Relaxed structures: Pm-3m ScAl3(110) on Fm-3m Fe3Si(110)

1 cell of ScAl3(110) on 1 of Fe3Si(110), with [001] along [1-10]; the film is strained by −2.8% and −2.8% in the plane and +1.7% along its normal. The learned potential PET-MAD placed the film on the substrate, for up to three pairs of terminations. DFT then relaxed up to 6 Å on each side of the interface, with the rest of the substrate held and the rest of the film rigid, and the same atoms of each slab alone.

The interface (12 Al, 18 Fe, 4 Sc and 6 Si atoms), relaxed in r2SCAN+rVV10:
40
Lattice="3.9658 0 0 0 5.6085 0 0 0 35.84" pbc="T T F"
Si 1.983 0 6.861
Fe 0 1.402 6.861
Fe 1.983 2.804 6.861
Fe 0 4.206 6.861
Fe 0 0 8.844
Fe 1.983 1.402 8.844
Si 0 2.804 8.844
Fe 1.983 4.206 8.844
Si 1.983 0 10.826
Fe 0 1.402 10.826
Fe 1.983 2.804 10.826
Fe 0 4.206 10.826
Fe 1.982 1.393 12.802
Si 3.965 2.799 12.823
Fe 1.982 4.205 12.823
Fe 3.965 5.607 12.803
Si 1.981 0.026 14.829
Fe 3.964 1.376 14.798
Fe 1.981 2.776 14.75
Fe 3.964 4.234 14.788
Si 3.963 2.798 16.685
Fe 1.98 4.147 16.704
Fe 1.98 1.459 16.837
Fe 3.963 5.595 16.84
Al 1.978 5.526 18.717
Al 1.977 2.884 18.782
Al 3.96 4.188 20.115
Sc 3.96 1.381 20.157
Al 1.977 2.788 21.619
Al 1.977 5.572 21.596
Al 3.96 1.378 23.07
Sc 3.96 4.186 23.098
Al 1.977 2.786 24.575
Al 1.977 5.575 24.573
Sc 3.96 1.377 25.977
Al 3.959 4.181 26.054
Al 1.977 2.776 27.534
Al 1.978 5.589 27.532
Al 3.961 1.379 28.948
Sc 3.957 4.184 29.005

The strained slab of Pm-3m ScAl3(110) alone (12 Al and 4 Sc atoms), relaxed in r2SCAN+rVV10:
16
Lattice="3.9658 0 0 0 5.6085 0 0 0 24" pbc="T T F"
Al 1.981 2.818 6.877
Al 1.981 5.52 6.878
Al 3.964 4.169 8.146
Sc 3.964 1.365 8.357
Al 1.981 2.793 9.741
Al 1.981 5.546 9.74
Al 3.964 1.366 11.209
Sc 3.964 4.17 11.238
Al 1.982 2.776 12.71
Al 1.982 5.565 12.708
Sc 3.965 1.367 14.112
Al 3.964 4.17 14.189
Al 1.981 2.765 15.669
Al 1.983 5.578 15.667
Al 0 1.369 17.083
Sc 3.962 4.174 17.14

The interface (12 Al, 18 Fe, 4 Sc and 6 Si atoms), relaxed in r2SCAN+rVV10:
40
Lattice="3.9658 0 0 0 5.6085 0 0 0 35.84" pbc="T T F"
Si 1.983 0 6.713
Fe 0 1.402 6.713
Fe 1.983 2.804 6.713
Fe 0 4.206 6.713
Fe 0 0 8.696
Fe 1.983 1.402 8.696
Si 0 2.804 8.696
Fe 1.983 4.206 8.696
Si 1.983 0 10.679
Fe 0 1.402 10.679
Fe 1.983 2.804 10.679
Fe 0 4.206 10.679
Fe 0 0 12.656
Fe 1.983 1.4 12.669
Si 0 2.804 12.686
Fe 1.983 4.209 12.669
Fe 1.982 2.805 14.625
Si 1.982 0 14.665
Fe 3.965 1.378 14.653
Fe 3.965 4.23 14.654
Fe 1.982 1.414 16.629
Si 3.965 2.804 16.575
Fe 1.982 4.194 16.629
Fe 3.965 0 16.701
Al 1.988 5.606 18.742
Sc 1.995 2.802 18.885
Al 0.012 1.396 20.348
Al 0.012 4.203 20.349
Al 1.996 2.799 21.834
Sc 1.996 5.603 21.794
Al 0.013 1.4 23.267
Al 0.013 4.197 23.267
Sc 1.996 2.799 24.758
Al 1.997 5.602 24.753
Al 0.014 1.414 26.242
Al 0.014 4.182 26.243
Sc 1.994 5.603 27.632
Al 1.996 2.798 27.852
Al 0.01 1.446 29.133
Al 0.012 4.145 29.129

The strained slab of Pm-3m ScAl3(110) alone (12 Al and 4 Sc atoms), relaxed in r2SCAN+rVV10:
16
Lattice="3.9658 0 0 0 5.6085 0 0 0 24" pbc="T T F"
Sc 1.998 2.799 6.884
Al 1.998 5.604 6.913
Al 0.015 1.395 8.335
Al 0.015 4.203 8.335
Al 1.998 2.799 9.817
Sc 1.998 5.603 9.873
Al 0.015 1.408 11.279
Al 0.015 4.189 11.278
Sc 1.997 2.798 12.765
Al 1.999 5.601 12.76
Al 0.016 1.413 14.249
Al 0.015 4.181 14.25
Sc 1.996 5.602 15.639
Al 1.998 2.797 15.859
Al 0.012 1.445 17.14
Al 0.013 4.144 17.136
